Relaxed structures: P-3m1 Sb2Te(0001) on P212121 BaSiO3(001)

8 cells of Sb2Te(0001) on 5 of BaSiO3(001), with [1-100] along [110]; the film is strained by +2.4% and −3.6% in the plane and +1.3% along its normal. The learned potential PET-MAD placed the film on the substrate, for up to three pairs of terminations. DFT then relaxed up to 6 Å on each side of the interface, with the rest of the substrate held and the rest of the film rigid, and the same atoms of each slab alone.

The interface (30 Ba, 90 O, 48 Sb, 30 Si and 24 Te atoms), relaxed in r2SCAN+rVV10:
222
Lattice="4.5694 5.5765 0 -13.7083 11.153 0 0 0 48" pbc="T T F"
O -1.097 2.272 6.666
O -5.666 7.848 6.666
O -1.097 7.848 6.666
O -10.235 13.425 6.666
O -5.666 13.425 6.666
Ba -3.311 3.793 6.956
Ba 1.258 3.793 6.956
Ba -7.881 9.37 6.956
Ba -3.311 9.37 6.956
Ba -7.881 14.946 6.956
O -5.672 5.154 7.453
O -1.102 5.154 7.453
O 3.467 5.154 7.453
O -10.241 10.731 7.453
O -5.672 10.731 7.453
Si -0.798 1.128 7.722
Si -5.368 6.704 7.722
Si -0.798 6.704 7.722
Si -9.937 12.281 7.722
Si -5.368 12.281 7.722
O 0.84 1.173 8.103
O -3.729 6.75 8.103
O 0.84 6.75 8.103
O -8.299 12.326 8.103
O -3.729 12.326 8.103
O -1.443 1.515 9.232
O -6.013 7.092 9.232
O -1.443 7.092 9.232
O -10.582 12.668 9.232
O -6.013 12.668 9.232
Si -7.636 7.233 9.551
Si -3.067 7.233 9.551
Si 1.502 7.233 9.551
Si -12.206 12.809 9.551
Si -7.636 12.809 9.551
O -3.364 3.227 9.74
O 1.205 3.227 9.74
O -7.934 8.804 9.74
O -3.364 8.803 9.74
O -7.934 14.38 9.74
Ba -1.025 4.535 10.406
Ba 3.545 4.535 10.406
Ba -10.164 10.111 10.406
Ba -5.594 10.111 10.406
Ba -1.025 10.111 10.406
O -3.41 6.241 10.755
O 1.159 6.241 10.755
O -12.549 11.817 10.755
O -7.98 11.817 10.755
O -3.41 11.817 10.755
O -1.158 3.43 12.79
O -10.297 9.006 12.79
O -5.727 9.006 12.79
O -1.158 9.006 12.79
O -10.297 14.583 12.79
Ba 1.054 1.756 13.113
Ba -8.085 7.333 13.113
Ba -3.515 7.333 13.113
Ba 1.054 7.333 13.113
Ba -8.085 12.909 13.113
O -5.74 6.024 13.7
O -1.171 6.024 13.7
O 3.398 6.024 13.7
O -10.31 11.601 13.7
O -5.74 11.601 13.7
Si -1.471 4.471 13.964
Si 3.098 4.471 13.964
Si -10.61 10.048 13.964
Si -6.041 10.048 13.964
Si -1.471 10.048 13.964
O -3.093 4.358 14.332
O 1.476 4.358 14.332
O -7.663 9.934 14.332
O -3.093 9.934 14.332
O -7.663 15.511 14.332
O -0.809 4.007 15.422
O -9.948 9.584 15.422
O -5.378 9.584 15.422
O -0.809 9.584 15.422
O -9.948 15.16 15.422
Si -3.756 3.893 15.79
Si 0.814 3.893 15.79
Si -8.325 9.47 15.79
Si -3.756 9.47 15.79
Si -8.325 15.046 15.79
O 1.114 2.341 16.054
O -8.025 7.917 16.054
O -3.456 7.917 16.054
O 1.114 7.917 16.054
O -8.025 13.494 16.054
Ba -1.231 1.032 16.641
Ba -5.8 6.609 16.641
Ba -1.231 6.609 16.641
Ba -10.369 12.185 16.641
Ba -5.8 12.185 16.641
O -3.443 4.935 16.964
O 1.127 4.935 16.964
O -12.581 10.512 16.964
O -8.012 10.512 16.964
O -3.443 10.512 16.964
O -1.109 2.104 19.014
O -5.657 7.74 18.983
O -1.091 7.688 19.014
O -10.257 13.265 19.002
O -5.661 13.317 18.978
Ba -3.308 3.792 19.329
Ba 1.26 3.798 19.338
Ba -7.871 9.403 19.336
Ba -3.313 9.378 19.316
Ba -7.868 14.977 19.341
O -5.659 5.144 19.903
O -5.646 10.737 19.942
O -1.086 5.102 19.985
O 3.493 5.101 19.994
O -10.205 10.699 20.023
Si -0.775 1.089 20.206
Si -5.344 6.7 20.157
Si -0.777 6.665 20.204
Si -9.913 12.27 20.207
Si -5.335 12.298 20.167
O 0.852 1.211 20.534
O -8.283 6.837 20.509
O -3.72 6.793 20.502
O 0.847 6.775 20.549
O -8.287 12.421 20.521
O -6.004 7.162 21.613
O -5.997 12.781 21.616
O -1.438 1.556 21.661
O -1.447 7.137 21.653
O -10.573 12.753 21.657
Si -7.635 7.243 22.011
Si -3.091 7.22 22.005
Si 1.496 7.217 22.035
Si -12.213 12.823 22.02
Si -7.627 12.829 22.012
O -3.366 3.205 22.239
O 1.188 3.235 22.199
O -3.38 8.785 22.207
O -7.933 8.8 22.253
O -7.939 14.38 22.275
Ba -5.579 10.143 22.723
Ba -1.035 10.103 22.68
Ba -1.026 4.524 22.784
Ba 3.54 4.534 22.794
Ba -10.164 10.112 22.795
O -3.42 6.116 23.097
O -12.519 11.74 23.139
O -7.907 11.695 23.089
O -3.375 11.7 23.094
O 1.185 6.13 23.154
Sb 2.033 7.609 25.945
Sb 1.482 3.414 26.046
Sb -1.969 6.24 26.043
Sb -8.844 11.819 26.025
Sb -4.807 13.191 25.983
Sb -8.242 15.941 26.083
Sb -5.369 8.961 26.151
Sb -1.394 10.4 26.207
Sb -0.106 1.53 27.536
Sb 0.505 5.728 27.532
Sb -6.385 11.323 27.539
Sb -3.456 4.301 27.592
Sb -7 7.128 27.623
Sb -10.35 9.883 27.591
Sb -9.806 14.073 27.634
Sb -2.93 8.474 27.665
Sb -1.087 3.8 29.919
Sb 2.905 5.189 29.915
Sb -4.52 6.58 29.924
Sb -0.513 7.982 29.924
Sb -7.956 9.383 29.922
Sb -3.955 10.766 29.924
Sb -11.38 12.161 29.917
Sb -7.382 13.565 29.919
Sb 1.346 3.295 31.445
Sb -2.081 6.083 31.445
Sb 1.918 7.477 31.445
Sb -5.508 8.872 31.445
Sb -1.51 10.266 31.445
Sb -8.935 11.66 31.445
Sb -4.936 13.054 31.445
Sb -8.364 15.842 31.445
Te -0.131 1.491 34.053
Te -3.558 4.279 34.053
Te 0.441 5.673 34.053
Te -6.985 7.067 34.053
Te -2.986 8.461 34.053
Te -10.412 9.855 34.053
Te -6.413 11.25 34.053
Te -9.841 14.038 34.053
Sb -1.098 3.794 35.757
Sb 2.9 5.188 35.757
Sb -4.525 6.582 35.757
Sb -0.527 7.976 35.757
Sb -7.952 9.37 35.757
Sb -3.954 10.765 35.757
Sb -11.379 12.159 35.757
Sb -7.381 13.553 35.757
Te 1.308 3.254 37.704
Te -2.119 6.043 37.704
Te 1.879 7.437 37.704
Te -5.546 8.831 37.704
Te -1.548 10.225 37.704
Te -8.973 11.619 37.704
Te -4.975 13.013 37.704
Te -8.402 15.802 37.704
Sb -0.255 1.347 39.69
Sb -3.682 4.135 39.69
Sb 0.316 5.529 39.69
Sb -7.109 6.923 39.69
Sb -3.111 8.317 39.69
Sb -10.536 9.711 39.69
Sb -6.538 11.105 39.69
Sb -9.965 13.894 39.69
Te -1.248 3.63 41.372
Te 2.75 5.024 41.372
Te -4.675 6.418 41.372
Te -0.677 7.812 41.372
Te -8.102 9.206 41.372
Te -4.104 10.601 41.372
Te -11.529 11.995 41.372
Te -7.531 13.389 41.372

The strained slab of P-3m1 Sb2Te(0001) alone (48 Sb and 24 Te atoms), relaxed in r2SCAN+rVV10:
72
Lattice="4.5694 5.5765 0 -13.7083 11.153 0 0 0 28.8" pbc="T T F"
Sb 1.462 3.415 6.748
Sb -1.965 6.203 6.748
Sb 2.033 7.597 6.748
Sb -5.393 8.992 6.748
Sb -1.394 10.386 6.748
Sb -8.82 11.78 6.748
Sb -4.821 13.174 6.748
Sb -8.248 15.962 6.748
Sb -0.093 1.521 8.274
Sb -3.519 4.309 8.274
Sb 0.479 5.703 8.274
Sb -6.947 7.097 8.274
Sb -2.948 8.492 8.274
Sb -10.374 9.886 8.274
Sb -6.375 11.28 8.274
Sb -9.803 14.068 8.274
Sb -1.087 3.804 10.605
Sb 2.912 5.198 10.605
Sb -4.514 6.592 10.605
Sb -0.515 7.986 10.605
Sb -7.941 9.38 10.605
Sb -3.943 10.775 10.605
Sb -11.368 12.169 10.605
Sb -7.37 13.563 10.605
Sb 1.357 3.304 12.124
Sb -2.07 6.092 12.124
Sb 1.928 7.486 12.124
Sb -5.497 8.88 12.124
Sb -1.499 10.274 12.124
Sb -8.924 11.669 12.124
Sb -4.926 13.063 12.124
Sb -8.353 15.851 12.124
Te -0.12 1.5 14.733
Te -3.547 4.288 14.733
Te 0.451 5.682 14.733
Te -6.974 7.076 14.733
Te -2.976 8.47 14.733
Te -10.401 9.864 14.733
Te -6.403 11.258 14.733
Te -9.83 14.047 14.733
Sb -1.088 3.803 16.437
Sb 2.911 5.197 16.437
Sb -4.515 6.591 16.437
Sb -0.517 7.985 16.437
Sb -7.942 9.379 16.437
Sb -3.943 10.773 16.437
Sb -11.369 12.168 16.437
Sb -7.371 13.562 16.437
Te 1.318 3.263 18.383
Te -2.109 6.051 18.383
Te 1.89 7.446 18.383
Te -5.536 8.84 18.383
Te -1.537 10.234 18.383
Te -8.963 11.628 18.383
Te -4.964 13.022 18.383
Te -8.392 15.81 18.383
Sb -0.245 1.355 20.369
Sb -3.671 4.144 20.369
Sb 0.327 5.538 20.369
Sb -7.099 6.932 20.369
Sb -3.1 8.326 20.369
Sb -10.526 9.72 20.369
Sb -6.527 11.114 20.369
Sb -9.954 13.902 20.369
Te -1.237 3.639 22.052
Te 2.761 5.033 22.052
Te -4.664 6.427 22.052
Te -0.666 7.821 22.052
Te -8.091 9.215 22.052
Te -4.093 10.609 22.052
Te -11.519 12.003 22.052
Te -7.52 13.398 22.052

The interface (30 Ba, 90 O, 48 Sb, 30 Si and 24 Te atoms), relaxed in r2SCAN+rVV10:
222
Lattice="4.5694 5.5765 0 -13.7083 11.153 0 0 0 48" pbc="T T F"
O -1.097 2.272 6.635
O -5.666 7.848 6.635
O -1.097 7.848 6.635
O -10.235 13.425 6.635
O -5.666 13.425 6.635
Ba -3.311 3.793 6.926
Ba 1.258 3.793 6.926
Ba -7.881 9.37 6.926
Ba -3.311 9.37 6.926
Ba -7.881 14.946 6.926
O -5.672 5.154 7.422
O -1.102 5.154 7.422
O 3.467 5.154 7.422
O -10.241 10.731 7.422
O -5.672 10.731 7.422
Si -0.798 1.128 7.692
Si -5.368 6.704 7.692
Si -0.798 6.704 7.692
Si -9.937 12.281 7.692
Si -5.368 12.281 7.692
O 0.84 1.173 8.072
O -3.729 6.75 8.072
O 0.84 6.75 8.072
O -8.299 12.326 8.072
O -3.729 12.326 8.072
O -1.443 1.515 9.201
O -6.013 7.092 9.201
O -1.443 7.092 9.201
O -10.582 12.668 9.201
O -6.013 12.668 9.201
Si -7.636 7.233 9.52
Si -3.067 7.233 9.52
Si 1.502 7.233 9.52
Si -12.206 12.809 9.52
Si -7.636 12.809 9.52
O -3.364 3.227 9.71
O 1.205 3.227 9.71
O -7.934 8.804 9.71
O -3.364 8.803 9.71
O -7.934 14.38 9.71
Ba -1.025 4.535 10.376
Ba 3.545 4.535 10.376
Ba -10.164 10.111 10.376
Ba -5.594 10.111 10.376
Ba -1.025 10.111 10.376
O -3.41 6.241 10.725
O 1.159 6.241 10.725
O -12.549 11.817 10.725
O -7.98 11.817 10.725
O -3.41 11.817 10.725
O -1.158 3.43 12.759
O -10.297 9.006 12.759
O -5.727 9.006 12.759
O -1.158 9.006 12.759
O -10.297 14.583 12.759
Ba 1.054 1.756 13.082
Ba -8.085 7.333 13.082
Ba -3.515 7.333 13.082
Ba 1.054 7.333 13.082
Ba -8.085 12.909 13.082
O -5.74 6.024 13.67
O -1.171 6.024 13.67
O 3.398 6.024 13.67
O -10.31 11.601 13.67
O -5.74 11.601 13.67
Si -1.471 4.471 13.933
Si 3.098 4.471 13.933
Si -10.61 10.048 13.933
Si -6.041 10.048 13.933
Si -1.471 10.048 13.933
O -3.093 4.358 14.302
O 1.476 4.358 14.302
O -7.663 9.934 14.302
O -3.093 9.934 14.302
O -7.663 15.511 14.302
O -0.809 4.007 15.391
O -9.948 9.584 15.391
O -5.378 9.584 15.391
O -0.809 9.584 15.391
O -9.948 15.16 15.391
Si -3.756 3.893 15.76
Si 0.814 3.893 15.76
Si -8.325 9.47 15.76
Si -3.756 9.47 15.76
Si -8.325 15.046 15.76
O 1.114 2.341 16.023
O -8.025 7.917 16.023
O -3.456 7.917 16.023
O 1.114 7.917 16.023
O -8.025 13.494 16.023
Ba -1.231 1.032 16.611
Ba -5.8 6.609 16.611
Ba -1.231 6.609 16.611
Ba -10.369 12.185 16.611
Ba -5.8 12.185 16.611
O -3.443 4.935 16.934
O 1.127 4.935 16.934
O -12.581 10.512 16.934
O -8.012 10.512 16.934
O -3.443 10.512 16.934
O -1.084 2.163 18.96
O -5.684 7.694 18.98
O -1.09 7.739 18.957
O -10.223 13.27 18.984
O -5.672 13.263 18.987
Ba -3.296 3.826 19.3
Ba 1.266 3.804 19.283
Ba -7.87 9.386 19.309
Ba -3.295 9.407 19.307
Ba -7.867 14.951 19.296
O 3.489 5.145 19.895
O -1.071 5.16 19.931
O -5.628 5.128 20.004
O -10.215 10.687 19.968
O -5.633 10.687 19.981
Si -0.766 1.127 20.137
Si -0.761 6.723 20.147
Si -5.34 6.701 20.185
Si -9.906 12.251 20.176
Si -5.336 12.255 20.183
O 0.858 1.227 20.48
O -8.28 6.81 20.512
O 0.86 6.842 20.487
O -3.714 6.857 20.501
O -8.282 12.365 20.521
O -1.428 1.592 21.592
O -5.998 7.181 21.639
O -1.424 7.208 21.598
O -10.574 12.73 21.624
O -5.999 12.725 21.637
Si 1.51 7.247 21.988
Si -7.637 7.254 22.002
Si -3.053 7.259 21.991
Si -12.216 12.802 21.982
Si -7.637 12.804 22.01
O -3.358 3.228 22.233
O 1.196 3.212 22.194
O -7.94 8.817 22.206
O -7.93 14.368 22.217
O -3.364 8.807 22.271
Ba 3.545 4.529 22.654
Ba -1 4.562 22.693
Ba -10.162 10.113 22.763
Ba -5.594 10.132 22.774
Ba -1.015 10.114 22.762
O -3.338 6.119 23.064
O 1.201 6.129 23.074
O -12.533 11.693 23.073
O -7.946 11.716 23.128
O -3.38 11.738 23.111
Te -4.038 6.355 25.977
Te -0.044 7.729 25.984
Te -7.416 9.073 26.034
Te -3.383 10.474 26.02
Te -10.885 11.912 26.031
Te -6.864 13.283 25.968
Te -0.6 3.497 26.136
Te 3.397 4.917 26.177
Sb -3.096 4.059 27.704
Sb -6.395 6.817 27.722
Sb -2.45 8.243 27.675
Sb -9.918 9.575 27.696
Sb -5.881 10.982 27.73
Sb -9.284 13.728 27.71
Sb 0.424 1.21 27.808
Sb 0.921 5.433 27.787
Te -2.027 1.774 29.706
Te 1.985 3.175 29.696
Te -5.466 4.541 29.71
Te -1.461 5.926 29.733
Te -8.895 7.347 29.724
Te -4.898 8.745 29.7
Te -12.285 10.114 29.702
Te -8.282 11.502 29.704
Sb -0.435 3.695 31.677
Sb 3.563 5.089 31.677
Sb -3.862 6.483 31.677
Sb 0.136 7.877 31.677
Sb -7.289 9.271 31.677
Sb -3.291 10.665 31.677
Sb -10.716 12.06 31.677
Sb -6.718 13.454 31.677
Te 0.534 1.388 33.38
Te -2.893 4.176 33.38
Te 1.105 5.57 33.38
Te -6.32 6.965 33.38
Te -2.322 8.359 33.38
Te -9.747 9.753 33.38
Te -5.749 11.147 33.38
Te -9.176 13.935 33.38
Sb -1.985 1.801 35.991
Sb 2.013 3.195 35.991
Sb -5.412 4.589 35.991
Sb -1.414 5.983 35.991
Sb -8.839 7.377 35.991
Sb -4.841 8.771 35.991
Sb -12.266 10.165 35.991
Sb -8.268 11.56 35.991
Sb -0.431 3.694 37.512
Sb 3.567 5.088 37.512
Sb -3.858 6.482 37.512
Sb 0.14 7.876 37.512
Sb -7.285 9.27 37.512
Sb -3.287 10.665 37.512
Sb -10.712 12.059 37.512
Sb -6.714 13.453 37.512
Sb 0.558 1.417 39.843
Sb -2.869 4.205 39.843
Sb 1.129 5.599 39.843
Sb -6.296 6.994 39.843
Sb -2.298 8.388 39.843
Sb -9.723 9.782 39.843
Sb -5.725 11.176 39.843
Sb -9.152 13.964 39.843
Sb -1.883 1.918 41.369
Sb 2.115 3.312 41.369
Sb -5.311 4.706 41.369
Sb -1.312 6.1 41.369
Sb -8.738 7.495 41.369
Sb -4.739 8.889 41.369
Sb -12.165 10.283 41.369
Sb -8.166 11.677 41.369

The strained slab of P-3m1 Sb2Te(0001) alone (48 Sb and 24 Te atoms), relaxed in r2SCAN+rVV10:
72
Lattice="4.5694 5.5765 0 -13.7083 11.153 0 0 0 28.8" pbc="T T F"
Te -0.58 3.518 6.732
Te 3.418 4.912 6.732
Te -4.007 6.307 6.732
Te -0.009 7.701 6.732
Te -7.434 9.095 6.732
Te -3.436 10.489 6.732
Te -10.861 11.883 6.732
Te -6.863 13.277 6.732
Sb 0.401 1.229 8.412
Sb -3.026 4.017 8.412
Sb 0.972 5.411 8.412
Sb -6.453 6.805 8.412
Sb -2.455 8.199 8.412
Sb -9.88 9.593 8.412
Sb -5.882 10.988 8.412
Sb -9.309 13.776 8.412
Te -2.022 1.75 10.387
Te 1.976 3.144 10.387
Te -5.449 4.538 10.387
Te -1.451 5.933 10.387
Te -8.877 7.327 10.387
Te -4.878 8.721 10.387
Te -12.304 10.115 10.387
Te -8.305 11.509 10.387
Sb -0.438 3.678 12.353
Sb 3.56 5.072 12.353
Sb -3.865 6.466 12.353
Sb 0.133 7.86 12.353
Sb -7.292 9.255 12.353
Sb -3.294 10.649 12.353
Sb -10.719 12.043 12.353
Sb -6.721 13.437 12.353
Te 0.531 1.371 14.057
Te -2.896 4.16 14.057
Te 1.102 5.554 14.057
Te -6.323 6.948 14.057
Te -2.325 8.342 14.057
Te -9.75 9.736 14.057
Te -5.752 11.13 14.057
Te -9.179 13.918 14.057
Sb -1.988 1.784 16.667
Sb 2.01 3.178 16.667
Sb -5.415 4.572 16.667
Sb -1.417 5.966 16.667
Sb -8.842 7.36 16.667
Sb -4.844 8.755 16.667
Sb -12.269 10.149 16.667
Sb -8.271 11.543 16.667
Sb -0.434 3.677 18.188
Sb 3.564 5.071 18.188
Sb -3.861 6.465 18.188
Sb 0.137 7.859 18.188
Sb -7.288 9.254 18.188
Sb -3.29 10.648 18.188
Sb -10.715 12.042 18.188
Sb -6.717 13.436 18.188
Sb 0.555 1.4 20.519
Sb -2.872 4.188 20.519
Sb 1.127 5.582 20.519
Sb -6.299 6.977 20.519
Sb -2.3 8.371 20.519
Sb -9.726 9.765 20.519
Sb -5.727 11.159 20.519
Sb -9.155 13.947 20.519
Sb -1.886 1.901 22.045
Sb 2.112 3.295 22.045
Sb -5.313 4.689 22.045
Sb -1.315 6.084 22.045
Sb -8.74 7.478 22.045
Sb -4.742 8.872 22.045
Sb -12.167 10.266 22.045
Sb -8.169 11.66 22.045
